Relaxed point defects in Ag2Ga2SeS3 (C2)

Each is one defect in a periodic cell, named by the atoms that it adds and removes. Nearby atoms may have rearranged, and its site needn't be the most stable one. Unless it was free, the lattice is the bulk crystal's, which may come from another functional.

One interstitial Ga atom (Ag12Ga13S18Se6, charge +2, atomic moments summing to 0.7 μB), relaxed in r2SCAN:
49
Lattice="3.2289 -8.6473 5.1321 3.2289 8.6473 5.1321 -5.5389 0 10.3587" pbc="T T T"
S 1.068 -1.553 3.728
S 1.048 4.197 3.747
Ag -0.81 -0.024 4.384
Ag 1.314 -2.9 5.872
Ag 1.209 2.766 5.881
S -0.623 1.181 6.578
Ga 3.725 -5.821 7.115
Ga 3.767 5.671 7.146
Ga 3.593 0.023 7.155
S 1.858 -7.024 7.684
S 1.843 -1.289 7.741
S 1.92 4.435 7.668
Ga 0.097 5.643 8.181
Ga 0.027 -5.827 8.328
Ga -0.007 -0.116 8.373
S -1.515 4.031 8.66
S -1.706 -1.548 8.917
S 4.273 1.382 8.852
Ag 2.456 -2.869 9.603
Ag 2.442 2.934 9.626
Ag -3.494 0.071 9.717
Se 0.484 -4.552 10.297
Se 0.483 1.253 10.286
Se 0.32 6.904 10.306
Ag 4.51 -0.012 10.976
Ag -1.489 2.875 11.009
Ag -1.413 -2.895 11.098
S 2.631 -1.52 11.75
S 2.647 4.254 11.776
S -3.345 1.374 11.888
Ga 0.908 -6.022 12.118
Ga 0.942 -0.048 12.24
Ga 1.008 5.692 12.358
S -0.927 -7.093 12.934
S -0.929 -1.194 12.898
S -0.977 4.566 12.903
Ga -2.773 -5.863 13.556
Ga -2.808 -0.06 13.6
Ga -2.847 5.717 13.8
S 1.525 1.39 13.922
Ag -0.439 -3.306 13.992
Ag -0.28 2.921 14.815
Se -2.249 -4.507 15.491
Se -2.266 1.272 15.514
Se -2.219 7.057 15.623
Ga 1.253 -2.916 15.913
Ag 1.6 0.16 16.109
S -0.083 4.225 16.979
S -0.135 -1.446 17.225

S in place of one Ag atom (Ag11Ga12S19Se6, charge +1), loosely relaxed in r2SCAN:
48
Lattice="3.2289 -8.6473 5.1321 3.2289 8.6473 5.1321 -5.5389 0 10.3587" pbc="T T T"
S 0.895 -1.289 3.458
S 1.031 4.224 3.666
S -0.374 0.359 3.954
Se 3.104 -4.464 5.115
Ag 1.116 -2.747 5.645
Ag 1.147 2.767 5.805
S -0.697 1.341 6.78
Ga 3.799 -5.741 7.012
Ga 3.504 5.575 6.98
Ga 3.664 -0.116 7.091
S 1.982 -7.162 7.535
S 1.79 -1.315 7.655
S 1.75 4.382 7.719
Ga -0.043 -0.116 8.397
Ga -0.074 -5.912 8.485
Ga -0.026 5.651 8.476
S 4.207 1.347 8.787
S -1.719 -1.599 8.899
Ag 2.448 -2.768 9.613
Ag -3.545 0.004 9.609
Ag 2.429 2.955 9.701
Se 0.513 1.186 10.348
Se 0.574 -4.59 10.351
Se 0.681 6.897 10.383
Ag 4.367 -0.191 10.791
Ag -1.454 -2.99 11.001
Ag -1.394 2.908 10.973
S -3.318 1.419 11.736
S 2.6 -1.586 11.88
S 2.705 4.162 11.899
Ga 0.909 -0.112 12.311
Ga 0.914 5.592 12.345
Ga 0.884 -5.846 12.398
S -1.002 -7.043 12.9
S -0.983 -1.294 12.884
S -0.921 4.389 12.97
Ga -2.689 0.079 13.473
Ga -2.772 5.629 13.507
Ga -2.839 -5.868 13.552
S 1.417 -4.357 14.049
S 1.538 1.237 14.078
Ag -0.421 -2.798 14.838
Ag -0.253 2.874 14.897
Se -2.302 6.971 15.442
Se -2.286 1.258 15.507
Ag 1.909 -0.198 16.205
S -0.121 -1.53 16.994
S -0.176 4.298 17.048

S in place of one Ga atom (Ag12Ga11S19Se6, charge +1), loosely relaxed in r2SCAN:
48
Lattice="3.2289 -8.6473 5.1321 3.2289 8.6473 5.1321 -5.5389 0 10.3587" pbc="T T T"
S 1.06 -1.533 3.651
S 1.005 4.322 3.715
Ag -0.788 -0.011 4.509
Se 3.229 6.986 5.144
Se 3.226 -4.547 5.167
Ag 1.257 -2.865 5.802
Ag 1.246 2.918 5.794
S -0.587 1.357 6.651
S 3.657 -5.967 7.147
Ga 3.684 -0.069 7.072
Ga 3.686 5.665 7.103
S 1.797 -7.088 7.724
S 1.843 -1.276 7.697
S 1.839 4.464 7.718
Ga -0.003 -0.084 8.339
Ga -0.076 -5.806 8.366
Ga -0.001 5.667 8.361
S -1.687 -1.566 8.809
S 4.276 1.345 8.788
S -1.707 4.211 8.83
Ag 2.414 -2.785 9.639
Ag -3.543 -0.076 9.619
Ag 2.419 2.879 9.603
Se 0.478 -4.528 10.309
Se 0.455 1.214 10.313
Se 0.442 6.997 10.31
Ag 4.479 -0.01 10.947
Ag -1.51 -2.878 10.983
Ag -1.49 2.884 11.015
S -3.26 1.242 11.747
S 2.647 -1.521 11.814
S 2.628 4.224 11.764
Ga 0.923 -5.858 12.262
Ga 0.916 -0.096 12.272
Ga 0.91 5.668 12.252
S -0.914 -7.062 12.915
S -0.897 -1.343 12.915
S -0.93 4.463 12.92
Ga -2.773 -5.885 13.523
Ga -2.728 -0.126 13.535
Ga -2.761 5.701 13.526
S 1.512 1.334 13.972
Ag -0.312 -2.908 14.818
Ag -0.305 2.903 14.837
Se -2.308 1.245 15.465
Ag 1.699 0.01 16.158
S -0.152 -1.533 16.965
S -0.116 4.241 17.004

S in place of one Ga atom (Ag12Ga11S19Se6, charge +2, atomic moments summing to 0.7 μB), loosely relaxed in r2SCAN:
48
Lattice="3.2289 -8.6473 5.1321 3.2289 8.6473 5.1321 -5.5389 0 10.3587" pbc="T T T"
S 1.08 -1.5 3.639
S 1.068 4.256 3.789
Ag -0.773 0.03 4.448
Se 3.18 -4.607 5.221
Ag 1.265 -2.836 5.782
Ag 1.272 2.887 5.852
S -0.6 1.354 6.631
S 3.416 -5.945 7.089
Ga 3.649 -0.088 7.089
Ga 3.71 5.662 7.121
S 1.734 -7.005 7.638
S 1.811 -1.297 7.718
S 1.841 4.474 7.725
Ga -0.046 -0.108 8.312
Ga 0.003 5.697 8.337
Ga -0.199 -5.729 8.365
S -1.752 -1.536 8.809
S 4.241 1.33 8.81
S -1.698 4.22 8.808
Ag 2.494 -2.841 9.597
Ag 2.406 2.888 9.614
Ag -3.531 0.005 9.777
Se 0.478 -4.523 10.302
Se 0.472 1.182 10.294
Se 0.44 7.044 10.271
Ag 4.511 -0.076 10.927
Ag -1.375 2.884 10.928
Ag -1.491 -2.854 10.959
S 2.598 4.279 11.737
S 2.649 -1.515 11.769
S -3.032 1.283 11.796
S -3.314 -4.406 11.904
Ga 0.872 5.719 12.227
Ga 0.899 -5.873 12.251
Ga 0.904 -0.121 12.286
S -0.914 -7.105 12.935
S -0.929 4.463 12.888
S -0.856 -1.416 12.952
Ga -2.792 -5.947 13.506
Ga -2.654 -0.135 13.535
Ga -2.764 5.674 13.53
S 1.486 1.337 13.971
Ag -0.335 2.939 14.838
Ag -0.25 -2.924 14.899
Se -2.289 1.23 15.487
Se -2.264 6.969 15.499
Ag 1.667 0.001 16.16
S -0.173 -1.546 16.997

Se in place of one Ag atom (Ag11Ga12S18Se7, charge +1), loosely relaxed in r2SCAN:
48
Lattice="3.2289 -8.6473 5.1321 3.2289 8.6473 5.1321 -5.5389 0 10.3587" pbc="T T T"
S 0.964 -1.417 3.554
S 1.025 4.251 3.656
Se -0.406 0.43 4.133
Se 3.175 -4.474 5.084
Ag 1.161 -2.845 5.706
Ag 1.256 2.851 5.781
S -0.629 1.395 6.762
Ga 3.794 -5.731 7.015
Ga 3.556 5.602 7.025
Ga 3.677 -0.117 7.108
S 1.904 -7.04 7.553
S 1.804 -1.326 7.663
S 1.778 4.407 7.73
Ga -0.085 -5.884 8.44
Ga -0.034 -0.147 8.372
Ga -0.032 5.645 8.448
S 4.236 1.339 8.801
S -1.738 -1.592 8.856
S -1.794 4.247 8.88
Ag 2.429 -2.788 9.631
Ag -3.543 0.011 9.626
Ag 2.419 2.907 9.673
Se 0.517 -4.563 10.329
Se 0.472 1.185 10.319
Se 0.601 6.89 10.374
Ag 4.409 -0.14 10.865
Ag -1.498 -2.938 10.997
Ag -1.458 2.889 10.982
S -3.355 1.381 11.782
S 2.611 -1.577 11.861
S 2.654 4.172 11.858
Ga 0.855 -5.843 12.337
Ga 0.905 -0.113 12.283
Ga 0.872 5.585 12.319
S -0.985 -7.074 12.881
S -0.967 -1.3 12.882
S -0.946 4.378 12.971
Ga -2.817 -5.878 13.532
Ga -2.715 0.016 13.507
Ga -2.767 5.649 13.528
S 1.537 1.25 14.033
Ag -0.353 -2.797 14.823
Ag -0.254 2.857 14.879
Se -2.263 1.229 15.513
Se -2.295 6.978 15.471
Ag 1.858 -0.17 16.166
S -0.124 -1.537 16.999
S -0.17 4.268 17.023

Se in place of one Ag atom (Ag11Ga12S18Se7, charge +2, atomic moments summing to 0.7 μB), loosely relaxed in r2SCAN:
48
Lattice="3.2289 -8.6473 5.1321 3.2289 8.6473 5.1321 -5.5389 0 10.3587" pbc="T T T"
S 0.979 -1.457 3.559
S 1.037 4.247 3.667
Se -0.396 0.36 4.24
Se 3.187 -4.49 5.117
Ag 1.202 -2.839 5.716
Ag 1.178 2.826 5.758
S -0.662 1.39 6.762
Ga 3.789 -5.766 7.04
Ga 3.564 5.576 7.004
Ga 3.692 -0.104 7.099
S 1.904 -7.089 7.635
S 1.819 -1.309 7.659
S 1.777 4.382 7.718
Ga -0.079 -5.874 8.443
Ga -0.005 -0.136 8.386
Ga -0.038 5.635 8.377
S -1.716 -1.58 8.838
S 4.233 1.336 8.81
S -1.782 4.245 8.885
Ag 2.451 -2.789 9.607
Ag -3.51 0.003 9.639
Ag 2.423 2.896 9.677
Se 0.504 -4.537 10.324
Se 0.467 1.202 10.327
Se 0.488 6.93 10.343
Ag 4.423 -0.128 10.856
Ag -1.531 -2.932 10.977
Ag -1.473 2.882 10.99
S 2.61 -1.566 11.825
S -3.357 1.362 11.792
S 2.679 4.18 11.831
Ga 0.83 -5.815 12.331
Ga 0.9 -0.115 12.278
Ga 0.915 5.597 12.297
S -0.983 -7.067 12.917
S -0.964 -1.319 12.874
S -0.924 4.406 12.931
Ga -2.701 0 13.513
Ga -2.75 5.652 13.533
Ga -2.825 -5.876 13.563
S 1.528 1.265 14.024
Ag -0.347 -2.798 14.817
Ag -0.261 2.893 14.85
Se -2.264 1.249 15.505
Se -2.283 6.981 15.474
Ag 1.796 -0.084 16.184
S -0.118 -1.543 16.997
S -0.161 4.244 17.025

Se in place of one Ga atom (Ag12Ga11S18Se7, charge +1), loosely relaxed in r2SCAN:
48
Lattice="3.2289 -8.6473 5.1321 3.2289 8.6473 5.1321 -5.5389 0 10.3587" pbc="T T T"
S 1.058 -1.527 3.649
S 1.049 4.352 3.766
Ag -0.794 -0.02 4.529
Se 3.241 7.023 5.152
Ag 1.204 -2.863 5.813
Ag 1.263 2.893 5.836
S -0.587 1.35 6.66
Se 3.7 -5.939 7.139
Ga 3.682 -0.076 7.072
Ga 3.685 5.68 7.097
S 1.842 -1.285 7.694
S 1.848 4.473 7.724
S 1.691 -7.163 7.751
Ga 0.001 -0.089 8.348
Ga -0.105 -5.834 8.378
Ga 0.002 5.666 8.365
S -1.685 -1.564 8.818
S 4.281 1.348 8.775
S -1.697 4.203 8.83
Ag 2.392 -2.787 9.638
Ag -3.538 -0.051 9.599
Ag 2.438 2.888 9.604
Se 0.476 -4.539 10.304
Se 0.484 1.208 10.312
Se 0.439 6.99 10.316
Ag 4.444 -0.025 10.919
Ag -1.504 -2.891 10.981
Ag -1.435 2.906 11.01
S -3.183 1.229 11.745
S 2.63 -1.537 11.818
S 2.613 4.212 11.778
Ga 0.926 -5.858 12.259
Ga 0.912 -0.1 12.279
Ga 0.916 5.674 12.258
S -0.918 -7.058 12.9
S -0.893 -1.36 12.908
S -0.929 4.478 12.919
Ga -2.78 -5.878 13.484
Ga -2.712 -0.15 13.545
Ga -2.732 5.737 13.54
S 1.463 1.331 13.987
Ag -0.275 -2.897 14.815
Ag -0.343 2.909 14.823
Se -2.33 -4.487 15.448
Se -2.314 1.232 15.465
Ag 1.702 0 16.153
S -0.151 -1.535 16.967
S -0.131 4.249 16.975

Ag in place of one S atom (Ag13Ga12S17Se6, charge +1), relaxed in r2SCAN:
48
Lattice="3.2289 -8.6473 5.1321 3.2289 8.6473 5.1321 -5.5389 0 10.3587" pbc="T T T"
S 1.08 -1.57 3.67
S 1.06 4.22 3.659
Ag -0.771 -0.049 4.517
Se 3.175 1.234 5.146
Se 3.205 -4.541 5.184
Se 3.185 7.012 5.162
Ag 1.242 -2.865 5.868
Ag 1.233 2.915 5.859
S -0.609 1.336 6.685
Ga 3.76 -5.907 7.115
Ga 3.676 -0.09 7.092
Ga 3.695 5.664 7.106
S 1.833 4.49 7.75
S 1.902 -7.087 7.773
S 1.851 -1.302 7.767
Ga 0.027 -5.884 8.346
Ga -0.018 -0.119 8.343
Ga 0.024 5.756 8.337
S 4.236 1.367 8.782
S -1.64 -1.662 8.851
Ag -3.699 -0.347 9.133
Ag 2.287 2.795 9.621
Ag 2.461 -2.894 9.668
Se 0.468 -4.55 10.293
Se 0.284 1.173 10.364
Se 0.451 6.987 10.36
Ag -1.164 3.258 10.845
Ag 4.467 0.114 10.967
Ag -1.465 -2.93 11.099
Ag -3.138 1.295 11.396
S 2.647 -1.479 11.773
S 2.647 4.16 11.758
Ga 0.94 -5.834 12.255
Ga 0.91 -0.102 12.331
Ga 0.949 5.603 12.264
S -0.951 -1.286 12.923
S -0.92 -6.975 12.992
S -0.923 4.45 12.976
Ga -2.815 -0.06 13.53
Ga -2.794 5.682 13.544
Ga -2.836 -5.812 13.571
S 1.464 -4.286 13.871
S 1.546 1.324 14.004
Ag -0.425 -2.858 14.832
Ag -0.336 2.801 14.834
Ag 1.755 0.048 16.24
S -0.123 -1.516 16.983
S -0.149 4.218 16.965

Ag in place of one S atom (Ag13Ga12S17Se6, charge +3), relaxed in r2SCAN:
48
Lattice="3.2289 -8.6473 5.1321 3.2289 8.6473 5.1321 -5.5389 0 10.3587" pbc="T T T"
S 1.174 -1.623 3.689
S 1.144 4.2 3.71
Ag -0.544 -0.449 4.924
Se 3.235 -4.483 5.144
Ag 1.308 2.831 5.894
Ag 1.243 -6.007 5.994
Ag 1.115 -2.828 5.969
S -0.591 1.354 6.64
Ga 3.68 -0.096 7.052
Ga 3.716 5.689 7.09
S 1.837 4.529 7.681
S 1.838 -1.236 7.76
Ga -0.037 -0.048 8.369
Ga -0.014 5.672 8.368
Ga -0.729 -5.495 8.7
S 4.302 1.407 8.743
S -1.657 -1.601 8.836
S -1.682 4.188 8.882
Ag 2.212 2.837 9.446
Ag -3.488 -0.054 9.481
Ag 2.579 -2.786 9.579
Se 0.597 -4.471 10.317
Se 0.353 1.267 10.35
Se 0.372 7.052 10.293
Ag 4.256 -0.285 10.556
Ag -1.481 -2.919 11.028
Ag -1.695 2.833 11.118
S 2.589 -1.533 11.813
S -3.453 1.137 11.784
S 2.476 4.171 11.828
Ga -4.309 3.131 12.121
Ga 0.868 -0.088 12.24
Ga 0.797 5.777 12.237
Ga 0.945 -5.838 12.28
S -0.895 -7.029 12.884
S -0.919 -1.324 12.893
S -0.942 4.458 12.927
Ga -2.705 -5.815 13.449
Ga -2.707 -0.112 13.602
Ga -2.723 5.724 13.643
S 1.603 1.156 14.062
Ag -0.163 2.824 14.726
Ag -0.157 -2.77 14.784
Se -2.236 1.274 15.48
Se -2.238 7.072 15.533
Ag 1.608 -0.066 16.329
S -0.139 4.222 16.91
S -0.2 -1.613 17.019

Ag in place of one S atom (Ag13Ga12S17Se6, charge -1), relaxed in r2SCAN:
48
Lattice="3.2289 -8.6473 5.1321 3.2289 8.6473 5.1321 -5.5389 0 10.3587" pbc="T T T"
Ga 0.768 2.253 2.885
S 0.954 -1.444 3.647
S 1.097 4.428 3.723
Ag -0.93 0.62 3.949
Se 3.219 1.185 5.126
Se 3.184 -4.796 5.26
Ag 1.237 -3.029 5.63
Ag 1.227 2.878 5.783
S -0.653 1.348 6.608
Ag 1.825 -6.597 6.662
Ga 3.619 -0.099 7.097
Ga 3.672 5.72 7.123
S 1.774 -1.349 7.622
S 1.816 4.487 7.7
Ga -0.069 -6.218 8.227
Ga -0.007 -0.067 8.308
Ga -0.007 5.704 8.396
S 4.222 1.357 8.78
S -1.746 4.265 8.838
S -1.785 -1.391 8.859
Ag 2.286 -2.859 9.613
Ag 2.565 3.124 9.734
Ag -3.507 0.33 9.808
Se 0.405 -4.685 10.2
Se 0.602 7.165 10.206
Se 0.635 1.165 10.276
Ag 4.294 -0.411 10.618
Ag -1.484 -2.968 10.844
Ag -1.205 2.928 10.909
S 2.524 -1.581 11.822
S 2.544 4.333 11.917
S -2.968 1.422 11.991
Ga 0.902 -5.81 12.241
Ga 0.928 5.864 12.239
Ga 0.791 -0.137 12.306
S -0.923 4.626 12.817
S -0.948 -7.039 12.868
S -0.938 -1.517 12.909
Ga -2.781 -5.826 13.536
Ga -2.688 -0.22 13.53
Ga -2.73 5.791 13.557
S 1.199 1.333 13.981
Ag -0.494 3.072 14.768
Ag -0.472 -3 14.974
Se -2.157 7.1 15.512
Ag 1.74 -0.007 16.078
S -0.142 -1.47 16.975
S -0.175 4.26 16.985

Ag in place of one S atom (Ag13Ga12S17Se6, charge -3), relaxed in r2SCAN:
48
Lattice="3.2289 -8.6473 5.1321 3.2289 8.6473 5.1321 -5.5389 0 10.3587" pbc="T T T"
Ga 0.263 2.15 2.789
S 1.07 -1.543 3.641
Ag -0.633 0.233 4.382
Se 3.135 7.219 5.197
Ag 1.175 -3.026 5.75
Ag 1.224 2.878 5.695
Ag 1.506 -5.753 6.498
S -0.549 1.368 6.794
Ga 3.665 5.757 7.034
Ga 3.64 -0.048 7.085
S 1.81 -1.309 7.698
S 1.842 4.492 7.667
Ga 0.009 -0.082 8.434
Ga 0 5.692 8.363
Ga 0.615 -7.211 8.494
S 4.27 1.439 8.7
S 4.274 -4.246 8.813
S -1.701 4.238 8.838
S -1.791 -1.437 8.864
Ag 2.245 -2.966 9.66
Ag -3.584 0.184 9.724
Ag 2.522 3.158 9.727
Se 0.497 -4.907 10.085
Se 0.607 1.222 10.344
Se 0.492 7.062 10.273
Ag -1.315 -3.122 10.729
Ag -1.384 2.881 11.029
Ag 4.311 0.25 11.233
S 2.58 -1.578 11.778
S -3.249 1.388 11.906
S 2.507 4.295 11.968
Ga 0.93 -5.813 12.217
Ga 0.896 5.781 12.24
Ga 0.859 -0.131 12.332
S -0.953 -1.462 12.735
S -0.944 -7.017 12.842
S -0.999 4.642 12.893
Ga -2.773 -5.722 13.419
Ga -2.706 -0.169 13.417
Ga -2.839 5.816 13.616
S 1.345 1.315 13.95
Ag -0.461 2.926 14.662
Ag -0.302 -2.767 14.802
Se -2.201 -4.505 15.336
Se -2.34 1.157 15.421
Ag 1.689 0.01 16.066
S -0.187 4.31 16.806
S -0.161 -1.46 16.982

Ag in place of one S atom (Ag13Ga12S17Se6, charge +2, atomic moments summing to 0.7 μB), relaxed in r2SCAN:
48
Lattice="3.2289 -8.6473 5.1321 3.2289 8.6473 5.1321 -5.5389 0 10.3587" pbc="T T T"
S 1.095 -1.54 3.613
S 1.022 4.265 3.703
Ag -0.629 -0.441 4.915
Se 3.237 1.235 5.159
Ag 1.226 -2.852 5.813
Ag 1.268 2.898 5.831
Ag 1.453 -6.187 6.333
S -0.566 1.35 6.642
Ga 3.881 -5.778 7.107
Ga 3.652 -0.102 7.104
Ga 3.692 5.665 7.077
S 1.832 -1.309 7.747
S 1.846 4.48 7.725
Ga -0.085 -5.855 8.364
Ga -0.015 -0.089 8.352
Ga -0.003 5.656 8.369
S -1.733 -1.526 8.845
S 4.292 1.417 8.784
S -1.743 4.223 8.811
Ag 2.417 -2.799 9.706
Ag -3.505 0.069 9.685
Ag 2.428 2.956 9.676
Se 0.508 -4.571 10.281
Se 0.47 1.237 10.295
Se 0.327 7.009 10.328
Ag 4.357 -0.267 10.634
Ag -1.498 2.867 10.943
Ag -1.456 -2.897 10.961
S 2.555 4.314 11.82
S 2.638 -1.487 11.856
S -3.324 1.335 11.861
Ga 0.925 -5.88 12.249
Ga 0.884 -0.064 12.263
Ga 0.792 5.732 12.299
S -0.91 -7.096 12.877
S -0.925 -1.304 12.871
S -0.976 4.428 12.892
Ga -2.705 -5.837 13.454
Ga -2.724 -0.09 13.568
Ga -2.769 5.671 13.553
S 1.452 1.36 13.963
Ag -0.234 -2.763 14.805
Ag -0.368 2.898 14.813
Se -2.252 -4.508 15.455
Se -2.234 6.996 15.477
Ag 1.587 0.052 16.105
S -0.104 4.251 16.936
S -0.168 -1.538 17.005

Ag in place of one S atom (Ag13Ga12S17Se6, charge -2, atomic moments summing to 0.6 μB), relaxed in r2SCAN:
48
Lattice="3.2289 -8.6473 5.1321 3.2289 8.6473 5.1321 -5.5389 0 10.3587" pbc="T T T"
Ga 0.436 2.151 2.898
S 1.03 -1.523 3.636
S 1.071 4.376 3.704
Ag -0.798 0.273 4.226
Se 3.125 7.193 5.201
Ag 1.2 -3.011 5.728
Ag 1.262 2.888 5.762
Ag 1.619 -5.744 6.528
S -0.576 1.352 6.708
Ga 3.669 5.741 7.041
Ga 3.639 -0.053 7.106
S 1.804 -1.31 7.687
S 1.855 4.479 7.698
Ga 0.008 5.688 8.332
Ga 0.402 -6.945 8.438
Ga 0.003 -0.068 8.387
S -1.784 -1.426 8.847
S 4.295 1.389 8.766
S -1.698 4.241 8.824
Ag 2.253 -2.981 9.614
Ag -3.604 0.158 9.738
Ag 2.55 3.084 9.734
Se 0.464 -4.885 10.094
Se 0.498 7.107 10.215
Se 0.571 1.22 10.326
Ag -1.39 -3.103 10.73
Ag -1.395 2.896 11.032
Ag 4.314 0.264 11.326
S 2.595 -1.581 11.738
S -3.223 1.378 11.921
S 2.521 4.305 11.926
Ga 0.93 -5.827 12.223
Ga 0.934 5.822 12.207
Ga 0.84 -0.177 12.279
S -0.964 -1.493 12.756
S -0.938 -7.027 12.857
S -0.964 4.665 12.859
Ga -2.776 -5.757 13.451
Ga -2.706 -0.187 13.453
Ga -2.808 5.806 13.608
S 1.309 1.257 13.946
Ag -0.439 2.963 14.646
Ag -0.278 -2.776 14.825
Se -2.182 -4.55 15.385
Se -2.305 1.166 15.439
Ag 1.679 0.002 16.115
S -0.192 4.272 16.843
S -0.172 -1.476 16.989

Ag in place of one Se atom (Ag13Ga12S18Se5, charge +1), relaxed in r2SCAN:
48
Lattice="3.2289 -8.6473 5.1321 3.2289 8.6473 5.1321 -5.5389 0 10.3587" pbc="T T T"
S 1.136 -1.612 3.63
S 1.053 4.182 3.599
Ag -0.716 -0.066 4.493
Ag 3.22 -4.189 5.124
Ag 1.218 2.881 5.803
Ag 0.978 -2.585 5.874
S -0.612 1.323 6.657
Ga 3.655 -5.866 7
Ga 3.679 -0.058 7.103
Ga 3.679 5.609 7.064
S 1.864 -7.093 7.728
S 1.826 4.432 7.712
S 1.863 -1.279 7.793
Ga 0.025 -5.881 8.354
Ga -0.02 -0.082 8.375
Ga -0.01 5.654 8.352
S -1.701 -1.571 8.825
S 4.31 1.315 8.832
S -1.754 4.215 8.842
Ag 2.478 -2.939 9.64
Ag -3.559 -0.047 9.625
Ag 2.461 2.863 9.606
Se 0.461 -4.553 10.307
Se 0.457 1.248 10.309
Se 0.463 6.976 10.307
Ag -1.551 -2.938 10.975
Ag 4.489 -0.045 10.989
Ag -1.552 2.858 11.002
S 2.624 -1.568 11.786
S -3.4 1.313 11.783
S 2.68 4.213 11.769
Ga 0.939 -0.085 12.24
Ga 0.897 -5.879 12.259
Ga 0.933 5.649 12.26
S -0.946 -1.278 12.823
S -0.938 -7.091 12.892
S -0.907 4.43 12.892
Ga -2.758 -0.055 13.513
Ga -2.757 5.614 13.542
Ga -2.739 -5.872 13.61
S 1.534 1.323 13.953
Ag -0.062 -2.593 14.74
Ag -0.294 2.884 14.802
Se -2.308 1.238 15.487
Se -2.307 6.948 15.485
Ag 1.656 -0.054 16.12
S -0.2 -1.599 16.981
S -0.13 4.177 17.009

Ag in place of one Se atom (Ag13Ga12S18Se5, charge +3), loosely relaxed in r2SCAN:
48
Lattice="3.2289 -8.6473 5.1321 3.2289 8.6473 5.1321 -5.5389 0 10.3587" pbc="T T T"
Ga 0.666 2.458 2.824
S 1.141 -1.613 3.642
Ag -0.677 -0.163 4.599
Ag 1.232 2.903 5.541
Ag 1.389 -5.926 5.61
Ag 0.923 -2.764 5.798
S -0.545 1.405 6.609
Ga 3.6 -0.215 7.04
Ga 3.653 5.677 7.062
S 1.804 4.457 7.557
S 1.787 -1.351 7.718
S 1.834 -7.088 7.791
Ga -0.006 -0.047 8.301
Ga -0.006 5.659 8.327
Ga -0.047 -5.845 8.497
S 4.269 1.436 8.589
S 4.156 -4.154 8.749
S -1.753 -1.449 8.742
S -1.718 4.221 8.846
Ag 2.145 2.959 9.474
Ag 2.297 -2.68 9.769
Ag -3.512 0.065 9.785
Se 0.409 1.225 10.299
Se 0.463 6.96 10.292
Se 0.474 -4.488 10.35
Ag -1.387 -2.697 10.845
Ag 4.543 -0.119 10.814
Ag -1.52 2.909 11.019
S -3.215 -4.204 11.817
S 2.622 4.162 11.823
S 2.688 -1.427 11.861
S -3.347 1.387 11.97
Ga 0.955 -5.828 12.253
Ga 0.935 -0.032 12.276
Ga 0.88 5.689 12.269
S -0.847 -7.093 12.938
S -0.855 -1.328 12.865
S -0.897 4.411 12.954
Ga -2.663 -0.166 13.531
Ga -2.677 5.681 13.547
S 1.471 1.368 14.017
Ag 0.054 -2.579 14.803
Ag -0.312 2.914 14.982
Se -2.301 1.183 15.487
Se -2.215 7.025 15.473
Ag 1.716 -0.02 16.14
S -0.13 -1.544 17.004
Ga 0.384 2.47 17.841

Ag in place of one Se atom (Ag13Ga12S18Se5, charge -1), relaxed in r2SCAN:
48
Lattice="3.2289 -8.6473 5.1321 3.2289 8.6473 5.1321 -5.5389 0 10.3587" pbc="T T T"
S 1.162 -1.716 3.628
S 1.205 4.161 4.024
Ag -0.699 -0.191 4.473
Ag 3.131 -4.329 5.147
Se 3.187 1.105 5.132
Se 3.177 7.111 5.135
Ag 0.957 -2.699 5.909
Ag 1.327 2.746 6.132
S -0.618 1.258 6.649
Ga 3.66 5.643 6.967
Ga 3.668 -0.126 7.13
Ga 3.566 -5.525 7.228
S 1.807 -1.329 7.82
S 1.852 -7.082 7.88
S 1.888 4.475 7.864
Ga -0.011 -5.928 8.408
Ga -0.063 -0.123 8.392
Ga -0.007 5.646 8.355
S 4.415 1.352 8.669
S -1.803 -1.541 8.837
S -1.711 4.154 8.815
Ag 2.513 -2.954 9.646
Ag 2.547 2.673 9.648
Ag -3.593 0.176 9.654
Se 0.435 -4.531 10.315
Se 0.417 1.222 10.329
Se 0.426 6.977 10.32
Ag -1.633 -2.948 10.984
Ag 4.43 0.239 10.965
Ag -1.676 2.741 11.023
S 2.676 -1.541 11.789
S 2.586 4.152 11.811
S -3.551 1.36 11.926
Ga 0.888 -5.924 12.222
Ga 0.927 -0.139 12.25
Ga 0.878 5.641 12.276
S -0.977 -7.057 12.775
S -0.948 -1.33 12.822
S -1.008 4.478 12.803
Ga -2.716 -5.509 13.394
Ga -2.807 -0.108 13.477
Ga -2.806 5.652 13.643
S 1.497 1.251 13.981
Ag -0.456 2.706 14.511
Ag -0.175 -2.797 14.708
Ag 1.588 -0.147 16.199
S -0.334 4.171 16.584
S -0.278 -1.713 16.971

Ag in place of one Se atom (Ag13Ga12S18Se5, charge -3), loosely relaxed in r2SCAN:
48
Lattice="3.2289 -8.6473 5.1321 3.2289 8.6473 5.1321 -5.5389 0 10.3587" pbc="T T T"
S 1.18 -1.644 3.528
S 1.123 4.182 3.921
Ag -0.707 -0.255 4.528
Se 3.183 1.027 5.118
Se 3.122 7.144 5.1
Ag 1.882 -5.215 5.195
Ag 1.108 -2.694 5.794
Ag 1.433 2.814 6.039
S -0.51 1.285 6.625
Ga 3.739 5.671 6.915
Ga 3.724 -5.526 7.008
Ga 3.705 -0.235 7.124
S 1.763 -1.352 7.799
S 1.978 4.5 7.823
S 1.934 -7.095 7.93
Ga 0.065 5.674 8.26
Ga 0.047 -5.916 8.378
Ga -0.027 -0.072 8.404
S 4.396 1.37 8.503
S -1.8 -1.457 8.852
Ag 2.477 2.603 9.637
Ag 2.492 -2.894 9.708
Ag -3.645 0.207 9.673
Se 0.457 -4.529 10.297
Se 0.41 6.933 10.335
Se 0.309 1.287 10.368
Ag 4.465 0.538 10.849
Ag -1.864 3.217 10.872
Ag -1.465 -2.737 11.041
S 2.796 -1.402 11.757
S -3.337 1.373 11.898
S 2.57 4.207 11.852
Ga 0.977 -5.925 12.198
Ga 0.947 -0.121 12.257
Ga 0.859 5.645 12.357
S -0.925 -7.013 12.747
S -0.993 4.45 12.933
S -0.745 -1.405 13.038
Ga -2.647 -0.162 13.41
Ga -2.18 -5.019 13.464
Ga -2.834 5.658 13.613
S 1.535 -4.35 13.764
S 1.539 1.291 13.974
Ag -0.435 2.657 14.718
Ag -1.102 -3.871 15.451
Ag 1.577 -0.152 16.219
S -0.142 4.298 16.617
S -0.268 -1.838 16.861
